Relaxed structures from a DFT study of an ordered monolayer of the phosphonic acid C2H7O3P (R-PO(OH)2 → RPO3H* + H*, R = ethyl, H* on a surface anion) on bare Cu2O(111)

They can include metastable forms, forms that only their symmetry keeps from distorting, and reference structures, such as a clean host or a free molecule. Many lattices were held, and may come from another functional. Learned potentials proposed many of the starting structures, and made any amorphous part.

A slab (6 C, 32 Cu, 21 H, 25 O and 3 P atoms), relaxed in rev-vdW-DF2 with the first 24 atoms held:
87
Lattice="0 10.3618 0 -5.9824 0 0 0 0 36" pbc="T T F"
O -2.482 1.739 1
O -5.474 6.92 1
Cu -1.04 2.603 1.627
Cu -4.031 7.784 1.627
Cu -2.604 0.077 1.687
Cu -3.858 2.662 1.716
Cu -5.595 5.258 1.687
Cu -0.867 7.843 1.716
O -5.477 3.472 2.111
O -2.486 8.653 2.111
Cu -2.011 4.684 2.224
Cu -5.002 9.865 2.224
O -0.15 0.395 3.472
O -3.141 5.576 3.472
Cu -5.933 3.676 3.914
Cu -2.941 8.857 3.914
Cu -4.649 1.229 4.211
Cu -1.657 1.218 4.158
Cu -4.649 6.399 4.158
Cu -1.658 6.41 4.211
Cu -3.211 3.872 4.253
Cu -0.219 9.053 4.253
O -3.14 2.11 4.836
O -0.149 7.291 4.836
O -0.247 3.814 5.78
O -3.216 9.042 5.785
Cu -4.745 4.689 6.521
Cu -1.721 4.707 6.517
Cu -3.228 7.328 6.537
Cu -0.224 2.103 6.569
Cu -4.705 9.87 6.567
Cu -1.725 9.876 6.564
Cu -3.149 2.004 6.672
Cu -0.241 7.366 6.666
O -3.238 5.578 7.196
O -0.221 0.365 7.302
O -3.163 1.986 8.515
O -0.305 7.45 8.497
Cu -4.721 2.981 8.717
Cu -1.654 2.975 8.931
Cu -3.088 5.651 9.044
Cu -0.199 5.665 8.961
Cu -4.732 8.251 9.072
Cu -3.261 0.294 9.231
Cu -0.178 0.536 9.162
Cu -1.825 8.2 9.217
O -0.154 3.909 9.569
O -3.305 8.977 10.057
H -5.917 3.679 10.546
O -2.898 5.825 10.874
O -0.295 0.664 11.031
H -3.534 8.829 11.041
H -3.713 3.07 11.54
O -2.708 3.334 11.522
O -5.707 6.741 11.587
O -5.177 2.903 11.674
H -0.767 9.691 11.685
P -2.513 4.837 11.975
H -0.419 5.793 11.983
P -5.595 1.516 12.146
O -0.959 8.875 12.262
O -1.044 4.928 12.422
P -5.693 7.933 12.549
O -4.362 8.691 12.458
O -4.28 0.822 12.665
H -4.299 10.139 12.658
H -1.672 2.114 13.123
H -4.58 4.926 13.126
C -3.543 5.156 13.413
C -0.784 1.592 13.508
H -3.47 6.247 13.565
H -1.095 0.556 13.718
H -1.126 7.129 14.27
C -0.062 7.421 14.254
H -5.934 3.322 14.536
H -3.195 3.3 14.515
H -5.464 6.515 14.475
C -0.202 2.272 14.75
C -3.121 4.388 14.668
H -2.085 4.624 14.95
H -5.273 1.762 15.097
H -0.418 9.398 15.12
H -4.71 8.853 15.226
C -5.758 8.521 15.282
H -3.776 4.648 15.515
H -0.934 2.258 15.571
H -5.947 8.152 16.301

A slab (6 C, 32 Cu, 21 H, 25 O and 3 P atoms), relaxed in rev-vdW-DF2 with the first 24 atoms held:
87
Lattice="0 10.3618 0 -5.9824 0 0 0 0 36" pbc="T T F"
O -2.482 1.739 1
O -5.474 6.92 1
Cu -1.04 2.603 1.627
Cu -4.031 7.784 1.627
Cu -2.604 0.077 1.687
Cu -3.858 2.662 1.716
Cu -5.595 5.258 1.687
Cu -0.867 7.843 1.716
O -5.477 3.472 2.111
O -2.486 8.653 2.111
Cu -2.011 4.684 2.224
Cu -5.002 9.865 2.224
O -0.15 0.395 3.472
O -3.141 5.576 3.472
Cu -5.933 3.676 3.914
Cu -2.941 8.857 3.914
Cu -4.649 1.229 4.211
Cu -1.657 1.218 4.158
Cu -4.649 6.399 4.158
Cu -1.658 6.41 4.211
Cu -3.211 3.872 4.253
Cu -0.219 9.053 4.253
O -3.14 2.11 4.836
O -0.149 7.291 4.836
O -0.215 3.811 5.793
O -3.227 9.016 5.792
Cu -0.217 2.103 6.594
Cu -4.703 4.662 6.572
Cu -1.696 4.688 6.552
Cu -3.212 7.3 6.57
Cu -4.702 9.874 6.6
Cu -1.743 9.875 6.58
Cu -3.144 2.098 6.663
Cu -0.183 7.247 6.657
O -0.235 0.366 7.326
O -3.199 5.556 7.285
O -3.17 2.12 8.489
O -0.226 7.228 8.487
Cu -4.734 3.015 8.885
Cu -4.672 8.114 8.93
Cu -1.743 8.143 8.937
Cu -0.206 5.464 8.986
Cu -3.254 0.354 9.059
Cu -1.67 2.976 9.145
Cu -0.525 0.45 9.183
Cu -3.1 5.478 9.16
O -3.217 8.949 9.728
O -0.154 3.815 9.826
H -3.262 8.787 10.712
H -5.783 3.945 10.825
O -0.698 0.581 11.091
O -4.171 1.056 11.107
O -2.939 5.481 11.051
H -3.382 2.207 11.495
O -2.774 3.041 11.661
H -2.642 6.77 11.75
P -5.319 0.38 11.837
O -5.015 9.188 11.876
O -5.031 4.25 11.997
P -3.521 4.384 12.011
O -2.668 7.757 12.067
H -1.798 0.004 12.151
H -5.618 8.645 12.522
O -2.255 9.993 12.982
P -2.023 8.467 13.316
H -0.144 2.972 13.369
C -5.45 0.902 13.574
H -1.449 1.795 13.623
H -1.867 4.979 13.614
O -0.59 8.061 13.554
C -2.966 4.879 13.652
H -3.396 5.879 13.807
H -4.409 1.14 13.857
C -0.421 2.052 13.9
H -5.729 10.358 14.138
H -4.09 8.306 14.512
H -3.073 2.917 14.615
C -3.419 3.948 14.779
C -3.026 8.266 14.801
H -4.515 3.937 14.859
H -0.399 2.248 14.986
H -2.823 7.259 15.196
H -2.913 10.336 15.506
H -3.007 4.287 15.742
C -2.689 9.322 15.865
H -1.622 9.284 16.137
H -3.277 9.14 16.776

A slab (6 C, 32 Cu, 21 H, 25 O and 3 P atoms), relaxed in rev-vdW-DF2 with the first 24 atoms held:
87
Lattice="0 10.3618 0 -5.9824 0 0 0 0 36" pbc="T T F"
O -2.482 1.739 1
O -5.474 6.92 1
Cu -1.04 2.603 1.627
Cu -4.031 7.784 1.627
Cu -2.604 0.077 1.687
Cu -3.858 2.662 1.716
Cu -5.595 5.258 1.687
Cu -0.867 7.843 1.716
O -5.477 3.472 2.111
O -2.486 8.653 2.111
Cu -2.011 4.684 2.224
Cu -5.002 9.865 2.224
O -0.15 0.395 3.472
O -3.141 5.576 3.472
Cu -5.933 3.676 3.914
Cu -2.941 8.857 3.914
Cu -4.649 1.229 4.211
Cu -1.657 1.218 4.158
Cu -4.649 6.399 4.158
Cu -1.658 6.41 4.211
Cu -3.211 3.872 4.253
Cu -0.219 9.053 4.253
O -3.14 2.11 4.836
O -0.149 7.291 4.836
O -0.225 3.785 5.794
O -3.214 9.052 5.792
Cu -4.72 4.676 6.545
Cu -1.712 4.665 6.547
Cu -0.232 2.085 6.633
Cu -3.196 7.336 6.576
Cu -4.708 9.893 6.595
Cu -1.713 9.872 6.603
Cu -3.202 2.041 6.666
Cu -0.136 7.307 6.651
O -3.213 5.571 7.25
O -0.222 0.358 7.394
O -3.256 2.022 8.499
O -0.144 7.344 8.47
Cu -1.787 8.182 8.785
Cu -4.752 2.994 8.889
Cu -1.734 2.996 8.901
Cu -0.142 5.566 8.863
Cu -3.229 0.291 9.118
Cu -3.062 5.597 9.125
Cu -4.567 8.124 9.077
Cu -0.281 10.348 9.284
O -0.234 3.887 9.615
O -3.116 8.964 9.886
H -0.268 3.778 10.643
O -1.262 1.368 10.729
H -2.849 8.887 10.887
O -2.695 5.688 11.013
O -5.872 9.273 10.988
H -1.41 6.433 11.327
O -0.517 6.895 11.554
H -5.202 0.194 11.769
P -0.619 1.805 12.033
O -3.732 3.588 11.984
P -0.663 8.443 12.03
O -0.228 3.31 12.083
H -4.775 3.403 12.085
H -5.359 6.151 12.162
O -2.14 8.723 12.225
O -5.192 1.072 12.264
P -3.349 5.067 12.268
O -4.599 5.847 12.776
H -2.58 2.026 13.321
H -4.657 8.299 13.326
H -1.956 0.383 13.379
H -1.34 4.616 13.438
C -1.656 1.441 13.462
C -5.693 8.597 13.564
C -2.254 5.183 13.674
H -1.99 6.248 13.748
H -5.658 9.681 13.751
H -0.126 6.78 14.71
C -0.971 1.743 14.8
C -0.238 7.869 14.802
H -0.071 1.124 14.94
H -0.655 2.796 14.866
H -3.273 3.669 14.894
C -2.923 4.709 14.973
H -1.298 8.105 14.987
H -3.786 5.341 15.226
H -1.654 1.542 15.64
H -5.648 8.186 15.688
H -2.203 4.76 15.803

A slab (32 Cu and 16 O atoms), relaxed in rev-vdW-DF2 with the first 24 atoms held:
48
Lattice="0 10.3618 0 -5.9824 0 0 0 0 36" pbc="T T F"
O -2.482 1.739 1
O -5.474 6.92 1
Cu -1.04 2.603 1.627
Cu -4.031 7.784 1.627
Cu -2.604 0.077 1.687
Cu -3.858 2.662 1.716
Cu -5.595 5.258 1.687
Cu -0.867 7.843 1.716
O -5.477 3.472 2.111
O -2.486 8.653 2.111
Cu -2.011 4.684 2.224
Cu -5.002 9.865 2.224
O -0.15 0.395 3.472
O -3.141 5.576 3.472
Cu -5.933 3.676 3.914
Cu -2.941 8.857 3.914
Cu -4.649 1.229 4.211
Cu -1.657 1.218 4.158
Cu -4.649 6.399 4.158
Cu -1.658 6.41 4.211
Cu -3.211 3.872 4.253
Cu -0.219 9.053 4.253
O -3.14 2.11 4.836
O -0.149 7.291 4.836
O -0.187 3.862 5.767
O -3.193 9.037 5.765
Cu -0.2 2.104 6.407
Cu -3.202 7.274 6.393
Cu -4.682 4.724 6.5
Cu -1.677 4.738 6.463
Cu -4.684 9.919 6.451
Cu -1.703 9.897 6.496
Cu -2.995 2.223 6.694
Cu -0.008 7.416 6.697
O -0.202 0.389 7.184
O -3.177 5.566 7.197
O -2.704 2.445 8.539
O -5.687 7.655 8.541
Cu -2.309 6.447 8.646
Cu -5.282 1.185 8.661
Cu -1.093 3.256 9.022
Cu -5.806 5.862 9.032
Cu -4.085 8.471 9.05
Cu -2.806 0.67 9.074
Cu -4.245 3.32 9.096
Cu -1.236 8.529 9.125
O -5.693 4.193 9.75
O -2.69 9.371 9.806

A slab (2 C, 16 Cu, 7 H, 11 O and 1 P atoms), relaxed in rev-vdW-DF2 with the first 12 atoms held:
37
Lattice="2.9912 -5.1809 0 2.9912 5.1809 0 0 0 36" pbc="T T F"
O 3.5 1.739 1
Cu 1.951 -2.578 1.627
Cu 3.378 0.077 1.687
Cu 2.124 2.662 1.716
O 3.496 -1.709 2.111
Cu 0.98 -0.497 2.224
O 2.842 -4.786 3.472
Cu 3.041 -1.505 3.914
Cu 1.334 1.229 4.211
Cu 4.325 1.218 4.158
Cu 2.772 3.872 4.253
O 2.842 2.11 4.836
O 2.761 -1.352 5.784
Cu 1.285 -0.487 6.547
Cu 4.25 -0.496 6.547
Cu 2.771 -3.06 6.56
Cu 2.804 2.111 6.671
O 5.76 0.377 7.251
O 2.739 2.132 8.508
Cu 4.162 -2.165 8.915
Cu 2.714 0.349 8.97
Cu 1.259 -2.175 9.098
Cu 5.634 0.39 9.109
O 2.746 -1.319 9.8
H 3.089 -1.201 10.831
O 5.484 0.571 10.946
O 3.648 -0.936 12.048
P 5.032 -0.306 12.12
H 1.033 -1.262 12.181
O 3.088 3.645 12.285
H 3.962 -3.357 13.004
H 4.464 1.533 13.483
C 5.178 0.701 13.607
C 3.611 -3.966 13.85
H 1.328 0.385 14.001
H 4.816 0.084 14.447
H 3.641 -3.335 14.751

A slab (2 C, 16 Cu, 7 H, 11 O and 1 P atoms), relaxed in rev-vdW-DF2 with the first 12 atoms held:
37
Lattice="2.9912 -5.1809 0 2.9912 5.1809 0 0 0 36" pbc="T T F"
O 3.5 1.739 1
Cu 1.951 -2.578 1.627
Cu 3.378 0.077 1.687
Cu 2.124 2.662 1.716
O 3.496 -1.709 2.111
Cu 0.98 -0.497 2.224
O 2.842 -4.786 3.472
Cu 3.041 -1.505 3.914
Cu 1.334 1.229 4.211
Cu 4.325 1.218 4.158
Cu 2.772 3.872 4.253
O 2.842 2.11 4.836
O 2.773 -1.339 5.786
Cu 1.293 -0.481 6.546
Cu 4.261 -0.487 6.545
Cu 2.78 -3.045 6.562
Cu 2.802 2.093 6.671
O 2.776 -4.794 7.238
O 2.777 2.139 8.507
Cu 1.326 -2.139 8.95
Cu 4.248 -2.155 9.018
Cu 2.787 -4.701 9.092
Cu 2.814 0.449 9.261
O 2.777 -1.343 9.835
H 2.721 -1.503 10.814
O 2.887 -4.62 10.938
O 3.367 0.809 11.66
P 4.825 1.001 11.964
O 2.127 -2.569 12.218
H 1.296 -2.117 12.478
H 2.424 3.42 12.55
C 5.081 -1.291 13.493
C 5.352 0.219 13.51
H 4.005 -1.504 13.557
H 0.445 0.443 13.617
H 4.826 0.704 14.349
H 2.589 3.384 14.335

A slab (2 C, 16 Cu, 7 H, 11 O and 1 P atoms), relaxed in rev-vdW-DF2 with the first 12 atoms held:
37
Lattice="2.9912 -5.1809 0 2.9912 5.1809 0 0 0 36" pbc="T T F"
O 3.5 1.739 1
Cu 1.951 -2.578 1.627
Cu 3.378 0.077 1.687
Cu 2.124 2.662 1.716
O 3.496 -1.709 2.111
Cu 0.98 -0.497 2.224
O 2.842 -4.786 3.472
Cu 3.041 -1.505 3.914
Cu 1.334 1.229 4.211
Cu 4.325 1.218 4.158
Cu 2.772 3.872 4.253
O 2.842 2.11 4.836
O 2.762 -1.357 5.785
Cu 1.283 -0.491 6.544
Cu 2.772 -3.062 6.568
Cu 4.249 -0.503 6.557
Cu 2.818 2.087 6.67
O 5.759 0.373 7.254
O 2.767 2.085 8.507
Cu 4.188 -2.211 8.918
Cu 2.753 0.3 8.961
Cu 5.747 0.314 9.116
Cu 4.276 2.947 9.13
O 2.777 -1.362 9.814
H 3.057 -1.208 10.826
O 2.825 -4.875 10.969
O 2.962 3.085 11.731
H 2.377 2.318 11.9
P 5.235 -0.658 12.011
O 3.728 -0.849 12.066
H 2.709 -3.134 13.209
H 0.997 -0.155 13.528
C 5.878 -0.103 13.602
C 2.407 -3.873 13.967
H 4.3 1.34 14.045
H 2.575 4.338 14.359
H 2.826 -3.563 14.936

A slab (16 Cu and 8 O atoms), relaxed in rev-vdW-DF2 with the first 12 atoms held:
24
Lattice="2.9912 -5.1809 0 2.9912 5.1809 0 0 0 36" pbc="T T F"
O 3.5 1.739 1
Cu 1.951 -2.578 1.627
Cu 3.378 0.077 1.687
Cu 2.124 2.662 1.716
O 3.496 -1.709 2.111
Cu 0.98 -0.497 2.224
O 2.842 -4.786 3.472
Cu 3.041 -1.505 3.914
Cu 1.334 1.229 4.211
Cu 4.325 1.218 4.158
Cu 2.772 3.872 4.253
O 2.842 2.11 4.836
O 2.709 -1.307 5.753
Cu 4.255 -0.458 6.385
Cu 2.711 -3.037 6.453
Cu 1.224 -0.45 6.487
Cu 2.576 2.202 6.686
O 5.722 0.426 7.179
O 2.174 2.384 8.519
Cu 4.538 0.756 8.632
Cu 3.659 -1.808 9.014
Cu 3.775 3.179 9.03
Cu 2.186 0.617 9.09
O 2.168 -1.069 9.757
